Relaxed surfaces of Hg3I2As4O12 (P-1)

Miller indices refer to the conventional cell with roughly a = 4.8 Å, b = 4.8 Å, c = 16.4 Å, alpha = 81.9°, beta = 97.7°, gamma = 119.7°. A slab's termination, or an adsorbate's site, needn't be the most stable one. Unless it was free, the lattice is the bulk crystal's, which may come from another functional.

A (001) slab (4 As, 3 Hg, 2 I and 12 O atoms), relaxed in r2SCAN+rVV10:
21
Lattice="4.7927 0 0 2.3962 4.2128 0 0 0 27.6943" pbc="T T F"
I 4.905 0.91 7.119
Hg 2.615 0.91 8.714
O 4.49 0.912 10.349
O 1.809 2.499 10.286
O 4.205 3.538 10.287
As 5.11 2.31 11.331
As 2.714 3.727 11.331
O 0.92 0.912 12.363
O 3.623 2.521 12.354
O 6.019 3.517 12.354
Hg 2.656 0.916 13.847
O 4.392 0.92 15.332
O 1.69 2.528 15.341
O 4.086 3.524 15.34
As 4.995 2.317 16.363
As 2.598 3.734 16.363
O 0.823 0.92 17.346
O 3.504 2.507 17.408
O 5.9 3.545 17.408
Hg 2.698 0.922 18.98
I 5.2 0.922 20.575
